Relaxed structures from a DFT study of an adlayer of NH3 on Si-terminated HfSi(210) (axes b < c < a)

They can include metastable forms and reference structures, such as a clean host or a free molecule. Learned potentials proposed many of the starting structures, and made any amorphous part.

A slab (H18Hf24N6Si24), relaxed in rev-vdW-DF2 with the first 20 atoms held:
72
Lattice="11.48 0 0 -4.7718 9.3161 0 0 0 22.5" pbc="T T F"
Si 0.788 1.233 6
Si 4.815 4.577 6
Si -1.598 5.891 6
Si 2.429 9.235 6
Hf 9.566 1.217 6.156
Hf 3.223 2.393 6.156
Hf 7.18 5.875 6.156
Hf 0.837 7.051 6.156
Hf 6.514 2.595 6.669
Hf 0.172 3.771 6.669
Hf 4.129 7.253 6.669
Hf -2.214 8.428 6.669
Si 4.923 0.411 6.825
Si 8.95 3.754 6.825
Si 2.537 5.069 6.825
Si 6.564 8.412 6.825
Si 2.329 3.303 8.543
Si 7.395 4.618 8.543
Si -0.057 7.961 8.543
Si 5.009 9.276 8.543
Hf 4.692 4.619 8.738
Hf 2.306 9.277 8.738
Hf 0.736 1.105 8.754
Hf -1.649 5.763 8.754
Hf 4.028 1.341 9.242
Hf 9.185 2.48 9.246
Hf 1.642 5.999 9.242
Hf 6.799 7.138 9.246
Si 6.457 2.53 9.364
Si 0.074 3.76 9.359
Si 4.071 7.188 9.364
Si -2.312 8.418 9.359
Hf 2.238 3.346 11.169
Hf -0.148 8.004 11.169
Si -0.126 2.066 11.324
Si 4.949 3.325 11.291
Hf 7.377 4.51 11.265
Si -2.512 6.724 11.324
Si 2.563 7.983 11.291
Hf 4.991 9.168 11.264
Hf 1.602 0.082 11.706
Hf 6.74 1.234 11.678
Hf -0.784 4.74 11.706
Hf 4.354 5.892 11.678
Si 3.986 1.221 12.023
Si 9.073 2.515 12.006
Si 1.599 5.879 12.023
Si 6.687 7.173 12.006
N 7.254 4.466 13.741
N 4.869 9.124 13.741
H 6.335 4.092 13.994
H 3.952 8.748 13.995
N 1.516 0.267 14.097
H 9.721 0.764 14.113
N 6.545 1.027 14.08
H 7.976 3.849 14.133
N -0.868 4.925 14.097
H 7.337 5.421 14.114
N 4.16 5.693 14.08
H 5.594 8.511 14.133
H 6.337 0.035 14.245
H 3.951 4.701 14.251
H 2.458 0.525 14.411
H 0.874 1.016 14.373
H 5.701 1.541 14.359
H 0.078 5.162 14.412
H -1.494 5.688 14.372
H 3.315 6.207 14.357
H -1.175 4.056 14.549
H -3.542 8.708 14.548
H 7.335 1.316 14.669
H 4.949 5.984 14.668

A slab (H18Hf24N6Si24), relaxed in rev-vdW-DF2 with the first 20 atoms held:
72
Lattice="11.48 0 0 -4.7718 9.3161 0 0 0 22.5" pbc="T T F"
Si 0.788 1.233 6
Si 4.815 4.577 6
Si -1.598 5.891 6
Si 2.429 9.235 6
Hf 9.566 1.217 6.156
Hf 3.223 2.393 6.156
Hf 7.18 5.875 6.156
Hf 0.837 7.051 6.156
Hf 6.514 2.595 6.669
Hf 0.172 3.771 6.669
Hf 4.129 7.253 6.669
Hf -2.214 8.428 6.669
Si 4.923 0.411 6.825
Si 8.95 3.754 6.825
Si 2.537 5.069 6.825
Si 6.564 8.412 6.825
Si 2.329 3.303 8.543
Si 7.395 4.618 8.543
Si -0.057 7.961 8.543
Si 5.009 9.276 8.543
Hf 4.692 4.618 8.738
Hf 2.306 9.276 8.738
Hf 0.737 1.105 8.755
Hf -1.649 5.763 8.755
Hf 4.028 1.34 9.242
Hf 9.185 2.48 9.246
Hf 1.642 5.998 9.242
Hf 6.799 7.138 9.246
Si 6.457 2.529 9.364
Si 0.074 3.759 9.359
Si 4.071 7.187 9.364
Si -2.312 8.417 9.359
Hf 2.239 3.344 11.169
Hf -0.147 8.002 11.169
Si -0.124 2.064 11.328
Si 4.949 3.324 11.291
Hf 7.378 4.509 11.265
Si -2.51 6.722 11.328
Si 2.564 7.982 11.291
Hf 4.992 9.167 11.265
Hf 1.604 0.08 11.705
Hf 6.74 1.233 11.678
Hf -0.782 4.738 11.705
Hf 4.354 5.891 11.678
Si 3.986 1.221 12.023
Si 9.073 2.513 12.005
Si 1.6 5.879 12.023
Si 6.687 7.171 12.005
N 7.261 4.466 13.742
N 4.874 9.124 13.742
H 6.344 4.093 14.001
H 3.956 8.75 14
N 1.545 0.21 14.1
H 9.729 0.763 14.111
N 6.549 1.029 14.08
H 7.986 3.852 14.132
N -0.839 4.867 14.1
H 7.345 5.423 14.111
N 4.163 5.684 14.08
H 5.598 8.509 14.132
H 6.343 0.036 14.248
H 3.958 4.691 14.246
H 2.49 0.459 14.409
H 0.904 0.945 14.415
H 5.703 1.541 14.359
H 0.107 5.114 14.408
H -1.478 5.602 14.416
H 3.317 6.195 14.36
H -1.118 3.974 14.521
H -3.505 8.633 14.522
H 7.338 1.321 14.666
H 4.953 5.976 14.667

A slab (H21Hf24N7Si24), relaxed in rev-vdW-DF2 with the first 20 atoms held:
76
Lattice="11.48 0 0 -4.7718 9.3161 0 0 0 22.5" pbc="T T F"
Si 0.788 1.233 6
Si 4.815 4.577 6
Si -1.598 5.891 6
Si 2.429 9.235 6
Hf 9.566 1.217 6.156
Hf 3.223 2.393 6.156
Hf 7.18 5.875 6.156
Hf 0.837 7.051 6.156
Hf 6.514 2.595 6.669
Hf 0.172 3.771 6.669
Hf 4.129 7.253 6.669
Hf -2.214 8.428 6.669
Si 4.923 0.411 6.825
Si 8.95 3.754 6.825
Si 2.537 5.069 6.825
Si 6.564 8.412 6.825
Si 2.329 3.303 8.543
Si 7.395 4.618 8.543
Si -0.057 7.961 8.543
Si 5.009 9.276 8.543
Hf 0.745 1.107 8.741
Hf 4.685 4.619 8.742
Hf 2.296 9.277 8.742
Hf -1.647 5.765 8.75
Hf 4.033 1.347 9.241
Hf 9.181 2.481 9.248
Hf 1.637 6 9.234
Hf 6.795 7.144 9.246
Si 6.456 2.533 9.367
Si 0.08 3.761 9.356
Si 4.059 7.183 9.352
Si -2.304 8.42 9.358
Hf 4.984 9.182 11.152
Si -0.139 2.067 11.276
Si 4.943 3.338 11.302
Hf 2.227 3.353 11.26
Hf 7.37 4.503 11.287
Si -2.545 6.725 11.31
Hf -0.169 8.004 11.256
Si 2.559 7.993 11.288
Hf 1.587 0.092 11.683
Hf 6.74 1.231 11.686
Hf -0.804 4.737 11.675
Hf 4.341 5.921 11.678
Si 3.993 1.228 12.007
Si 9.085 2.474 12.025
Si 1.587 5.893 11.994
Si 6.649 7.219 12.008
N 2.201 3.298 13.739
N -0.331 7.923 13.739
N 7.16 4.437 13.755
H 6.227 4.043 13.917
H -1.205 7.427 13.936
N 1.257 0.122 14.08
N 6.888 0.894 14.069
H 1.378 2.782 14.062
H 3.045 2.81 14.067
H 2.159 4.253 14.116
N -0.896 4.672 14.092
N 4.253 6.113 14.099
H -0.396 8.865 14.145
H 0.342 0.572 14.215
H 7.852 3.824 14.2
H 7.195 5.384 14.154
H 0.449 7.394 14.151
H 2.126 9.193 14.204
H -1.047 3.682 14.33
H 3.316 6.497 14.279
H 7.788 1.258 14.403
H 4.963 6.807 14.364
H -3.636 8.463 14.376
H -1.7 5.191 14.462
H 6.12 1.288 14.622
H -0.051 5.019 14.561
H 1.956 0.579 14.678
H 4.369 5.287 14.696

A slab (H21Hf24N7Si24), relaxed in rev-vdW-DF2 with the first 20 atoms held:
76
Lattice="11.48 0 0 -4.7718 9.3161 0 0 0 22.5" pbc="T T F"
Si 0.788 1.233 6
Si 4.815 4.577 6
Si -1.598 5.891 6
Si 2.429 9.235 6
Hf 9.566 1.217 6.156
Hf 3.223 2.393 6.156
Hf 7.18 5.875 6.156
Hf 0.837 7.051 6.156
Hf 6.514 2.595 6.669
Hf 0.172 3.771 6.669
Hf 4.129 7.253 6.669
Hf -2.214 8.428 6.669
Si 4.923 0.411 6.825
Si 8.95 3.754 6.825
Si 2.537 5.069 6.825
Si 6.564 8.412 6.825
Si 2.329 3.303 8.543
Si 7.395 4.618 8.543
Si -0.057 7.961 8.543
Si 5.009 9.276 8.543
Hf 4.682 4.622 8.727
Hf 2.295 9.277 8.742
Hf 0.74 1.103 8.751
Hf -1.646 5.76 8.75
Hf 4.025 1.343 9.232
Hf 9.19 2.485 9.237
Hf 1.643 5.996 9.234
Hf 6.798 7.142 9.247
Si 6.454 2.534 9.325
Si 0.083 3.756 9.357
Si 4.066 7.187 9.354
Si -2.302 8.417 9.361
Si -0.158 2.051 11.309
Hf 2.219 3.331 11.256
Si 4.931 3.328 11.257
Hf 7.358 4.505 11.261
Si -2.535 6.715 11.312
Hf -0.163 7.997 11.266
Si 2.556 7.973 11.297
Hf 4.975 9.155 11.266
Hf 6.721 1.238 11.554
Hf 1.598 0.078 11.682
Hf -0.808 4.724 11.678
Hf 4.342 5.894 11.662
Si 4.019 1.226 12.012
Si 9.025 2.501 11.994
Si 1.591 5.862 11.985
Si 6.672 7.17 12.014
N 2.115 3.245 13.735
N 7.12 4.329 13.734
N 4.758 9.175 13.743
N -0.107 7.981 13.757
H 6.203 3.887 13.863
H 1.283 2.695 13.966
H 0.706 7.422 14.05
H 3.795 8.897 13.963
N 1.52 0.005 14.1
H 9.648 0.82 14.09
H 2.943 2.769 14.115
H 7.814 3.694 14.146
H 2.008 4.185 14.137
N -1.001 4.766 14.084
N 4.258 5.847 14.082
H -0.007 8.945 14.097
H 7.127 5.244 14.204
H -0.952 7.568 14.164
H 5.412 8.536 14.214
H -1.826 5.328 14.322
H 3.38 6.32 14.331
H -3.408 8.324 14.304
H -1.187 3.806 14.399
H 0.724 0.511 14.503
H 4.212 4.904 14.481
H 5.05 6.334 14.518
H 2.375 0.329 14.566
H -0.193 5.144 14.589

A slab (H24Hf24N8Si24), relaxed in rev-vdW-DF2 with the first 20 atoms held:
80
Lattice="11.48 0 0 -4.7718 9.3161 0 0 0 22.5" pbc="T T F"
Si 0.788 1.233 6
Si 4.815 4.577 6
Si -1.598 5.891 6
Si 2.429 9.235 6
Hf 9.566 1.217 6.156
Hf 3.223 2.393 6.156
Hf 7.18 5.875 6.156
Hf 0.837 7.051 6.156
Hf 6.514 2.595 6.669
Hf 0.172 3.771 6.669
Hf 4.129 7.253 6.669
Hf -2.214 8.428 6.669
Si 4.923 0.411 6.825
Si 8.95 3.754 6.825
Si 2.537 5.069 6.825
Si 6.564 8.412 6.825
Si 2.329 3.303 8.543
Si 7.395 4.618 8.543
Si -0.057 7.961 8.543
Si 5.009 9.276 8.543
Hf 0.74 1.104 8.745
Hf 4.684 4.621 8.738
Hf -1.646 5.762 8.745
Hf 2.298 9.279 8.738
Hf 4.029 1.345 9.236
Hf 9.184 2.483 9.241
Hf 1.643 6.003 9.236
Hf 6.798 7.141 9.241
Si 6.453 2.532 9.357
Si 0.081 3.762 9.353
Si 4.067 7.19 9.356
Si -2.305 8.42 9.353
Si -0.149 2.061 11.292
Hf 2.218 3.347 11.254
Si 4.938 3.33 11.29
Hf 7.364 4.508 11.257
Si -2.535 6.719 11.293
Hf -0.167 8.005 11.254
Si 2.552 7.988 11.29
Hf 4.979 9.165 11.257
Hf 1.587 0.079 11.672
Hf 6.732 1.243 11.665
Hf -0.799 4.736 11.672
Hf 4.346 5.901 11.665
Si 3.981 1.225 11.994
Si 9.061 2.518 11.996
Si 1.595 5.884 11.994
Si 6.675 7.176 11.996
N 2.115 3.252 13.728
N 7.227 4.478 13.73
N -0.271 7.911 13.729
N 4.84 9.137 13.729
H 1.273 2.72 13.968
H 6.304 4.104 13.97
H -1.113 7.379 13.967
H 3.917 8.762 13.968
N 1.484 0.051 14.098
H 9.681 0.78 14.095
N 6.646 1.179 14.091
H 2.935 2.749 14.095
H 7.942 3.868 14.145
H 2.037 4.188 14.145
N -0.902 4.708 14.097
H 7.297 5.437 14.097
N 4.26 5.837 14.091
H 0.549 7.408 14.096
H 5.556 8.528 14.147
H -0.349 8.847 14.145
H 5.752 1.627 14.337
H -1.054 3.72 14.343
H 3.368 6.286 14.338
H -3.44 8.379 14.343
H 6.606 0.225 14.468
H 0.685 0.571 14.476
H 4.221 4.883 14.467
H -1.7 5.23 14.477
H 2.332 0.397 14.563
H 7.419 1.668 14.557
H -0.053 5.053 14.562
H 5.035 6.325 14.556
